Relaxed structures from a DFT study of a free-standing (111) film of 2 cation layers cut from cubic (Fm-3m) HfO2; bare

They can include metastable forms, forms that only their symmetry keeps from distorting, and reference structures, such as a clean host or a free molecule. Many lattices were held, and may come from another functional. Learned potentials proposed many of the starting structures, and made any amorphous part.

A film (8 Hf and 16 O atoms), relaxed in r2SCAN+rVV10:
24
Lattice="7.1274 0 0 3.5637 6.1725 0 0 0 18.4" pbc="T T F"
O 5.351 1.033 7.029
O 1.774 1.067 6.987
O 3.533 4.105 6.981
O 7.156 4.097 6.992
Hf 3.553 2.069 7.774
Hf 7.136 2.066 7.766
Hf 5.342 5.147 7.802
Hf 8.911 5.136 7.771
O 5.336 3.127 8.504
O 3.594 6.153 8.51
O 7.095 6.163 8.497
O 1.789 3.09 8.555
O 7.094 2.046 9.848
O 3.597 2.037 9.861
O 5.354 5.148 9.907
O 8.901 5.186 9.856
Hf 3.573 0.008 10.594
Hf 7.117 0.011 10.602
Hf 5.348 3.078 10.599
Hf 8.906 3.09 10.63
O 5.353 1.033 11.419
O 1.774 1.063 11.377
O 3.537 4.107 11.371
O 7.153 4.098 11.382
